Relaxed surfaces of LiGeSbSe3 (P21)

Miller indices refer to the conventional cell with roughly a = 5.7 Å, b = 12.0 Å, c = 4.1 Å, beta = 90.5°. A slab's termination, or an adsorbate's site, needn't be the most stable one. Unless it was free, the lattice is the bulk crystal's, which may come from another functional.

A (001) slab (6 Ge, 6 Li, 6 Sb and 18 Se atoms), relaxed in r2SCAN+rVV10:
36
Lattice="5.6906 0 0 0 11.9209 0 0 0 24.6414" pbc="T T F"
Se 4.237 0.043 6.963
Se 4.442 4.047 7.072
Se 4.143 8.1 7.17
Li 1.421 0.091 7.325
Ge 1.3 4.122 7.352
Sb 1.549 7.929 7.399
Sb 4.219 2.041 8.683
Ge 4.272 10.086 8.738
Se 1.522 2.171 8.918
Li 4.278 6.008 8.884
Se 1.229 9.96 8.955
Se 1.449 5.98 9.176
Se 4.199 0.025 11.19
Li 1.387 0.095 11.439
Se 4.394 4.103 11.389
Se 4.116 8.047 11.451
Ge 1.322 4.094 11.648
Sb 1.438 7.988 11.682
Sb 4.163 2.027 12.959
Ge 4.279 10.055 12.994
Se 1.485 2.086 13.191
Li 4.213 6.055 13.202
Se 1.206 10.064 13.253
Se 1.401 5.986 13.451
Se 4.152 0.02 15.465
Se 4.371 4 15.687
Se 4.079 8.132 15.723
Li 1.323 0.048 15.757
Ge 1.329 4.125 15.903
Sb 1.381 8.002 15.958
Sb 4.051 1.969 17.242
Li 4.18 6.052 17.317
Ge 4.3 10.082 17.289
Se 1.457 2.139 17.472
Se 1.158 10.007 17.57
Se 1.364 6.003 17.678

A (100) slab (4 Ge, 4 Li, 4 Sb and 12 Se atoms), relaxed in r2SCAN+rVV10 with the first 12 atoms held:
24
Lattice="4.1244 0 0 0 11.9209 0 0 0 23.0049" pbc="T T F"
Se 0.903 1.857 9.923
Ge 3.327 7.855 9.991
Sb 3.326 3.923 10.144
Se 1.017 5.919 10.117
Li 3.139 11.823 10.072
Se 0.89 9.85 10.174
Se 3.141 3.89 12.83
Li 0.892 5.862 12.933
Sb 0.706 9.883 12.861
Se 3.014 11.88 12.888
Ge 0.704 1.895 13.014
Se 3.128 7.818 13.082
Ge 0.666 1.997 7.394
Se 3.122 3.958 7.435
Se 3.147 7.814 7.447
Se 3.023 11.885 7.384
Li 0.85 5.851 7.542
Sb 0.675 9.949 7.458
Sb 3.356 3.989 15.546
Li 3.182 11.811 15.463
Se 0.884 1.853 15.558
Se 1.008 5.925 15.621
Ge 3.365 7.958 15.611
Se 0.91 9.919 15.57

A (001) slab (10 Ge, 10 Li, 10 Sb and 30 Se atoms), relaxed in r2SCAN+rVV10 with the first 24 atoms held:
60
Lattice="5.6906 0 0 0 11.9209 0 0 0 32.89" pbc="T T F"
Sb 4.155 2.038 13.08
Ge 4.308 10.026 13.08
Se 1.467 2.07 13.25
Li 4.226 6.059 13.268
Se 1.216 10.064 13.262
Se 1.409 6.002 13.377
Se 4.169 0.041 15.389
Li 1.353 0.098 15.498
Se 4.362 4.103 15.504
Se 4.111 8.031 15.516
Ge 1.27 4.065 15.686
Sb 1.423 7.998 15.685
Sb 4.132 2.038 17.205
Ge 4.286 10.026 17.204
Se 1.445 2.07 17.374
Li 4.203 6.059 17.392
Se 1.193 10.064 17.386
Se 1.387 6.002 17.501
Se 4.146 0.041 19.513
Li 1.33 0.098 19.623
Se 4.34 4.103 19.628
Se 4.088 8.031 19.64
Ge 1.248 4.065 19.81
Sb 1.401 7.998 19.81
Se 4.231 0.052 7.026
Se 4.438 4.044 7.149
Se 4.142 8.099 7.216
Li 1.421 0.097 7.365
Ge 1.283 4.103 7.407
Sb 1.559 7.923 7.431
Sb 4.219 2.035 8.774
Ge 4.26 10.089 8.8
Se 1.514 2.161 8.992
Li 4.279 6.011 8.975
Se 1.228 9.962 8.985
Se 1.452 5.979 9.221
Se 4.198 0.034 11.274
Li 1.388 0.113 11.443
Se 4.386 4.094 11.412
Se 4.13 8.04 11.439
Ge 1.273 4.049 11.617
Sb 1.483 8.013 11.609
Sb 4.073 2.052 21.281
Ge 4.283 10.009 21.273
Li 4.167 6.073 21.447
Se 1.426 2.079 21.451
Se 1.169 10.054 21.478
Se 1.357 5.995 21.616
Se 4.104 0.018 23.669
Li 1.277 0.05 23.915
Se 4.328 4.001 23.905
Se 4.041 8.121 23.898
Ge 1.296 4.128 24.09
Sb 1.336 7.996 24.116
Sb 3.997 1.962 25.459
Li 4.134 6.058 25.525
Ge 4.273 10.064 25.483
Se 1.414 2.139 25.674
Se 1.118 10.005 25.741
Se 1.325 6.012 25.864
